Relaxed structures from a DFT study of an O vacancy near the interface of SiO2 on 4H-SiC(1-100)

They can include metastable forms and reference structures, such as a clean host or a free molecule. Learned potentials proposed many of the starting structures, and made any amorphous part.

A periodic cell (C160H8O137Si224, charge -2), relaxed in HSE06:
529
Lattice="12.3112 10.0772 0 -12.3112 10.0772 0 -0.1149 0.7693 25.09" pbc="T T T"
Si -4.684 5.169 0.176
Si 4.534 5.288 0.224
C -4.557 7.076 0.234
C 7.737 7.067 0.208
C -7.7 7.196 0.163
C 1.478 7.18 0.246
C 4.581 7.186 0.229
H -9.27 10.031 0.189
H 3.035 10.008 0.184
Si -4.687 15.232 0.233
Si 4.526 15.357 0.177
Si 1.488 5.292 0.324
Si -1.583 15.224 0.343
Si 1.477 15.37 0.327
C -1.601 17.115 0.297
C 1.498 17.258 0.256
Si -1.561 5.154 0.35
C -1.576 7.05 0.372
C 6.077 14.646 1.044
Si 3.027 2.79 1.128
C -3.158 4.545 1.132
Si -9.252 7.763 1.139
Si -6.148 7.773 1.075
Si 6.148 7.76 1.08
Si 6.093 12.754 1.133
Si 3.028 12.861 1.13
C -6.237 14.659 1.109
Si -0.053 17.835 1.148
Si -3.124 2.698 1.235
Si -0.017 2.65 1.168
C -0.013 4.538 1.18
C 3.031 4.676 1.216
Si -3.099 7.76 1.219
Si -0.031 7.759 1.19
Si 3.044 7.759 1.15
Si 9.201 7.751 1.183
C -9.266 9.631 1.211
C -0.077 9.639 1.212
C 3.037 9.63 1.216
C 6.165 9.647 1.177
C -6.142 9.657 1.183
C -3.12 9.656 1.201
C 9.188 9.651 1.195
Si -0.019 12.73 1.169
Si -6.216 12.78 1.168
C -3.153 14.625 1.174
C -0.022 14.619 1.175
C 3.035 14.755 1.193
C -0.078 19.714 1.205
Si -3.126 12.783 1.255
C 1.528 2.087 2.039
Si -10.815 10.271 2.046
Si -7.718 10.285 2.035
Si 4.592 10.274 2.027
C -7.763 12.18 2.023
C 1.528 12.169 2.041
C 4.55 12.177 2.012
C -1.568 2.08 2.082
Si -4.645 10.271 2.107
Si -1.586 10.265 2.11
Si 1.498 10.274 2.052
Si 7.661 10.263 2.094
Si 10.72 10.261 2.1
C -4.677 12.165 2.09
C -1.565 12.159 2.09
C 7.632 12.162 2.071
Si -6.199 5.213 2.87
Si -3.129 5.212 2.917
Si 6.11 5.221 2.905
C -6.164 7.114 2.867
C 3.043 7.139 2.944
C 6.147 7.118 2.885
Si -3.126 15.294 2.936
Si -0.035 15.28 2.946
C -3.103 17.189 2.949
C -0.038 17.18 2.923
C 3.056 17.216 2.926
Si -0.028 5.201 2.952
Si 3.042 5.253 2.967
C -3.1 7.108 2.965
C -0.027 7.102 2.953
Si 3.046 15.329 2.952
Si -1.569 2.704 3.838
Si 1.513 2.707 3.818
C -4.667 4.594 3.802
C -1.584 4.591 3.821
C 4.582 4.602 3.828
Si -4.646 7.735 3.819
Si -1.56 7.732 3.846
Si 1.51 7.748 3.837
Si 7.665 7.737 3.817
Si -7.707 7.752 3.789
Si 4.6 7.752 3.795
C -10.812 9.635 3.824
C -7.714 9.64 3.813
C 1.499 9.637 3.832
C 4.593 9.642 3.814
Si -7.743 12.79 3.807
Si -4.658 12.787 3.843
Si -1.566 12.783 3.845
Si 1.513 12.787 3.82
Si 4.571 12.785 3.798
Si 7.651 12.782 3.827
C -4.663 14.674 3.824
C -1.579 14.67 3.832
C 1.509 14.677 3.843
C 4.588 14.677 3.806
Si -1.567 17.811 3.831
Si 1.506 17.824 3.812
C 1.507 4.596 3.854
C -4.64 9.623 3.859
C -1.573 9.621 3.866
C 7.668 9.626 3.855
C 10.736 9.622 3.858
Si -0.031 0.185 4.72
C -0.03 2.082 4.712
Si -9.264 10.261 4.698
Si -6.186 10.266 4.711
Si -3.105 10.26 4.741
Si -0.029 10.263 4.729
Si 3.048 10.262 4.703
Si 6.123 10.264 4.71
Si 9.203 10.26 4.733
C -9.269 12.157 4.705
C -6.199 12.159 4.698
C -3.108 12.157 4.726
C -0.026 12.16 4.718
C 3.044 12.16 4.703
C 6.112 12.158 4.692
C 9.199 12.158 4.718
Si -4.651 5.226 5.585
Si -1.574 5.226 5.598
Si 1.504 5.227 5.623
Si 4.588 5.23 5.595
C -7.711 7.123 5.574
C -4.641 7.117 5.594
C -1.562 7.116 5.618
C 1.51 7.122 5.62
C 4.596 7.126 5.584
C 7.671 7.121 5.597
Si -4.649 15.306 5.597
Si -1.57 15.304 5.603
Si 1.506 15.305 5.615
Si 4.591 15.304 5.582
C -1.563 17.195 5.607
C 1.51 17.199 5.599
Si -0.035 2.708 6.482
C -3.108 4.596 6.482
C -0.045 4.597 6.502
C 3.051 4.598 6.502
Si -6.176 7.745 6.472
Si -3.101 7.743 6.493
Si -0.029 7.743 6.51
Si 3.058 7.743 6.49
Si 6.135 7.747 6.475
C -9.263 9.631 6.474
C -6.177 9.633 6.48
C -3.094 9.632 6.508
C -0.028 9.631 6.503
C 3.047 9.633 6.483
C 6.131 9.635 6.482
C 9.214 9.634 6.502
Si -9.27 12.784 6.471
Si -6.187 12.784 6.461
Si -3.099 12.785 6.496
Si -0.032 12.785 6.487
Si 3.043 12.783 6.472
Si 6.124 12.781 6.458
Si 9.208 12.784 6.489
C -6.189 14.672 6.473
C -3.102 14.674 6.49
C -0.039 14.674 6.502
C 3.054 14.674 6.494
C 6.121 14.67 6.464
Si -3.101 17.823 6.489
Si -0.03 17.821 6.496
Si 3.058 17.819 6.475
C -0.028 19.709 6.492
Si -7.72 10.261 7.347
C -7.723 12.157 7.324
C 4.589 12.156 7.327
C -1.561 2.089 7.391
C 1.497 2.081 7.355
Si -10.802 10.264 7.366
Si -4.638 10.265 7.368
Si -1.555 10.267 7.399
Si 1.51 10.263 7.379
Si 4.589 10.261 7.356
Si 7.672 10.265 7.367
Si 10.754 10.268 7.389
C -4.646 12.159 7.352
C -1.557 12.166 7.398
C 1.499 12.157 7.361
C 7.664 12.159 7.351
C -6.163 7.117 8.239
C 6.147 7.119 8.243
Si -6.186 15.305 8.237
Si 6.125 15.302 8.232
Si -3.101 5.229 8.263
Si -0.048 5.226 8.284
Si 3.055 5.225 8.286
C -3.096 7.122 8.268
C -0.035 7.119 8.293
C 3.064 7.119 8.277
Si -3.098 15.308 8.266
Si -0.046 15.304 8.282
Si 3.057 15.3 8.28
C -3.096 17.201 8.265
C -0.033 17.197 8.28
C 3.065 17.194 8.261
Si 1.49 2.699 9.123
C -4.654 4.597 9.097
C 1.492 4.59 9.148
Si -7.685 7.733 9.133
Si -4.633 7.749 9.146
Si 4.627 7.734 9.145
Si 7.678 7.751 9.146
C -10.801 9.63 9.138
C -7.709 9.616 9.107
C -4.626 9.634 9.136
C 4.598 9.618 9.123
C 7.683 9.637 9.135
Si -7.716 12.785 9.075
Si -4.645 12.788 9.118
Si 1.492 12.774 9.129
Si 4.596 12.782 9.08
Si 7.666 12.787 9.12
C -4.651 14.675 9.097
C 1.493 14.665 9.148
Si 1.519 17.821 9.142
Si -1.556 2.714 9.18
C -1.583 4.606 9.208
C 4.612 4.597 9.167
Si -1.576 7.748 9.186
Si 1.516 7.742 9.161
C -1.546 9.638 9.176
C 1.508 9.63 9.158
C 10.764 9.639 9.163
Si -1.553 12.792 9.185
C -1.578 14.684 9.213
C 4.612 14.672 9.165
Si -1.574 17.828 9.175
C -9.254 12.126 9.904
C -6.199 12.15 9.95
C 3.057 12.124 9.914
Si -9.243 10.23 9.992
Si 3.064 10.227 10.016
Si -6.179 10.267 9.979
Si -3.089 10.276 10.035
Si 6.133 10.267 9.989
Si 9.223 10.277 10.03
C -3.111 12.159 10.011
C 6.113 12.152 9.957
C 9.2 12.16 10.012
C -0.01 2.097 10.096
Si -0.012 10.268 10.09
C -0.009 12.175 10.109
Si -0.011 20.348 10.067
Si -4.659 5.233 10.847
Si -4.659 15.315 10.844
Si 1.486 5.232 10.918
C -7.638 7.114 10.916
C -4.626 7.134 10.927
C 1.522 7.124 10.937
C 4.674 7.117 10.928
C 7.686 7.136 10.923
Si 1.487 15.313 10.915
C 1.527 17.203 10.915
Si 4.653 5.222 10.981
Si -1.588 5.253 11.018
C -1.596 7.149 10.989
Si -1.588 15.338 11.02
Si 4.655 15.298 10.979
C -1.59 17.231 10.978
Si -9.267 12.778 11.606
Si 3.044 12.777 11.613
C 3.04 4.589 11.734
C -6.166 9.679 11.74
Si -6.24 12.757 11.704
Si 6.075 12.76 11.713
C 3.039 14.666 11.735
C -3.185 4.563 11.78
Si 3.118 7.697 11.775
Si -6.131 7.807 11.817
Si -0.028 7.751 11.82
Si 6.188 7.808 11.832
C -9.221 9.571 11.763
C 3.081 9.57 11.801
C -3.082 9.698 11.817
C 6.146 9.681 11.751
C 9.23 9.698 11.806
Si -3.096 12.768 11.78
Si 9.22 12.76 11.788
C -3.187 14.646 11.78
Si -0.018 17.843 11.791
Si 3.117 17.777 11.754
C 0.007 19.704 11.85
Si -0.007 2.745 11.917
C -0.04 4.639 11.915
Si -3.133 7.822 11.861
C -0.003 9.621 11.887
Si -0.004 12.834 11.925
C -6.098 14.628 11.853
C 6.214 14.633 11.865
C -0.041 14.73 11.931
Si -3.128 17.901 11.851
C 1.625 2.051 12.64
Si -7.711 10.282 12.631
Si -4.655 10.338 12.639
Si 7.664 10.334 12.65
C -7.789 12.171 12.585
C -4.7 12.2 12.612
C 4.523 12.174 12.591
C 7.612 12.201 12.623
C -1.567 2.072 12.703
Si -10.719 10.224 12.669
Si 1.582 10.224 12.715
Si 4.605 10.283 12.651
C 1.623 12.133 12.658
C -1.571 12.167 12.699
Si -1.539 10.294 12.768
Si 10.782 10.273 12.757
O -3.605 4.944 13.132
O -3.611 15.005 13.137
O 3.295 6.922 13.219
O 3.283 17.005 13.203
O -0.098 7.072 13.309
O -0.057 17.186 13.287
Si 2.991 5.335 13.443
O -5.924 7.507 13.445
Si 2.994 15.418 13.438
O 6.411 7.506 13.454
O -3.342 7.576 13.488
Si -5.151 14.514 13.526
Si 7.174 14.524 13.542
O -3.326 17.636 13.468
Si 0.073 5.474 13.621
Si 0.086 15.6 13.622
H -1.628 2.45 13.733
H -1.643 12.546 13.727
O 2.13 2.53 13.916
O 2.134 12.623 13.931
O -4.989 12.896 13.856
O 7.327 12.907 13.865
H -7.666 9.818 14.031
H 4.652 9.832 14.054
Si -8.546 12.857 14.131
Si 3.775 12.87 14.13
O 1.567 5.254 14.172
O -10.487 9.717 14.184
O -4.701 9.741 14.153
O 7.636 9.729 14.156
O 1.572 15.334 14.183
O 4.003 4.405 14.309
Si -4.654 8.116 14.311
Si 7.693 8.105 14.323
O 10.87 9.706 14.27
O -1.471 9.826 14.328
O 1.753 9.754 14.256
O 4.017 14.497 14.305
O -0.915 4.977 14.779
O -0.913 15.216 14.826
O -5.601 5.104 14.911
O -5.661 15.155 14.874
O -8.106 12.181 15.498
O 4.207 12.189 15.498
Si -10.435 9.009 15.637
O 2.824 7.758 15.731
Si 1.79 9.008 15.703
O 2.93 17.836 15.716
Si -1.016 19.445 15.814
O 7.742 7.846 15.904
O -4.653 7.877 15.903
O 0.251 8.523 15.938
Si -1.085 9.442 15.858
O 0.369 18.582 15.903
Si -1.036 4.677 16.385
O 5.112 6.45 16.399
O -1.23 13.198 16.431
Si -0.954 14.793 16.393
Si -6.208 15.253 16.398
O -7.149 6.391 16.532
Si 6.204 15.221 16.453
O -2.152 18.548 16.5
O -1.593 3.19 16.604
O -2.368 8.821 16.577
O 11.556 10.729 16.565
O -9.907 10.099 16.715
O -0.679 10.74 16.697
Si 4.027 7.551 16.826
O 2.307 10.054 16.838
Si -8.246 7.516 16.859
Si 4.242 12.915 16.95
O -2.163 5.695 16.951
O 4.674 9.045 17.045
Si -8.161 12.914 16.952
O 5.551 13.84 16.983
O -6.917 13.927 16.986
O 0.39 4.892 17.145
O 3.023 13.97 17.133
O 0.487 15.037 17.137
O -2.178 15.493 17.149
O 2.824 3.704 17.168
Si 8.679 8.408 17.166
Si -3.817 8.481 17.195
O -7.598 8.999 17.159
O -4.886 15.349 17.272
O -4.803 5.254 17.358
Si -0.537 12.13 17.424
O 0.646 2.343 17.516
Si -1.042 1.944 17.561
O 8.234 9.894 17.655
Si -8.647 10.138 17.734
O 0.999 12.541 17.688
Si 1.337 3.737 17.833
Si 3.658 10.11 17.777
Si 1.58 14.044 17.837
O -4.565 9.757 17.905
O -8.045 11.624 17.938
O 4.191 11.64 17.944
Si -3.398 5.712 17.99
Si -3.526 15.662 18.043
O 3.318 7.104 18.196
O 3.256 17.183 18.209
O -3.649 7.3 18.3
O -3.602 17.281 18.291
Si 9.205 11.051 18.452
O -1.213 12.166 18.877
O -0.979 2.37 19.208
O -3.072 4.75 19.242
O 3.361 9.518 19.247
O -9.114 9.591 19.188
O -3.476 14.52 19.222
O 1.622 4.108 19.399
O 8.383 12.261 19.394
O 1.819 14.444 19.381
O 9.861 9.926 19.487
Si -4.363 10.269 19.464
Si 3.165 7.923 19.598
Si -8.999 8.013 19.554
O -2.814 9.818 19.645
O -4.463 11.91 19.746
O 1.62 7.794 20.04
O -7.534 7.754 20.173
Si -3.474 3.512 20.251
Si -3.761 13.333 20.329
O -5.395 9.381 20.404
O -0.6 18.309 20.442
O -0.922 8.05 20.506
Si -1.007 12.204 20.48
O 2.061 17.69 20.462
O 4.157 7.319 20.668
Si -0.936 2.26 20.792
Si -1.774 9.396 20.796
Si 10.665 9.467 20.774
Si 1.225 4.306 20.945
Si 1.193 14.424 20.868
Si 0.458 7.335 21.024
Si 5.806 7.719 21.034
O -0.799 10.682 21.013
O -2.379 12.836 21.016
O 0.213 13.14 20.975
O 0.416 5.718 21.086
Si -6.235 8.122 21.05
O 0.378 15.821 21.066
Si 0.598 17.436 21.098
O -5.364 6.773 21.248
O -2.294 3.025 21.26
O -4.452 4.322 21.329
O 11.477 10.789 21.285
O 0.303 3.074 21.436
O 6.419 6.148 21.401
O -4.493 14.084 21.562
O 2.544 4.224 21.935
O 9.569 8.983 21.863
O -2.782 9.142 22.034
O 2.413 14.226 21.955
Si -4.483 5.729 22.133
Si -4.705 15.576 22.215
O -3.353 16.545 22.258
O -3.068 6.534 22.369
O 0.676 7.901 22.519
O -6.83 8.408 22.521
O 0.664 17.928 22.626
O 5.426 8.054 22.681
Si -3.1 17.981 22.985
Si -2.976 7.981 23.104
O -9.371 8.994 23.143
O 2.929 9.012 23.187
Si 2.79 4.532 23.495
Si 2.73 14.585 23.498
Si 1.401 8.786 23.634
Si 4.479 8.846 23.63
Si -7.835 8.956 23.629
O -4.976 5.505 23.689
O -11.544 10.291 23.719
O 0.731 10.288 23.694
O 5.01 10.414 23.731
Si 1.417 18.867 23.667
O 4.131 5.412 23.824
O -7.353 10.518 23.779
O -4.948 15.395 23.832
O 4.076 15.502 23.762
O 1.489 5.422 23.923
O 7.919 8.276 23.939
O 10.492 10.93 23.933
O -4.671 11 23.894
O -1.826 10.97 23.923
O 7.654 10.988 23.883
O 1.447 15.487 23.928
H -1.623 5.513 24.028
O -4.339 8.283 23.971
H -1.68 15.537 24.031
O -1.785 18.134 23.97
O -1.676 8.165 24.064
Si -0.33 1.038 24.579
O 2.866 3.274 24.578
Si -0.335 11.113 24.582
Si -6.142 11.212 24.585
Si 6.169 11.159 24.552
Si -3.247 11.301 24.628
Si 9.068 11.285 24.619
O 2.857 13.343 24.577
O -0.096 2.652 24.787
O -0.089 12.729 24.788
O -6.359 12.813 24.785
O 5.938 12.771 24.757
O -3.228 12.915 24.849
O 9.09 12.906 24.83
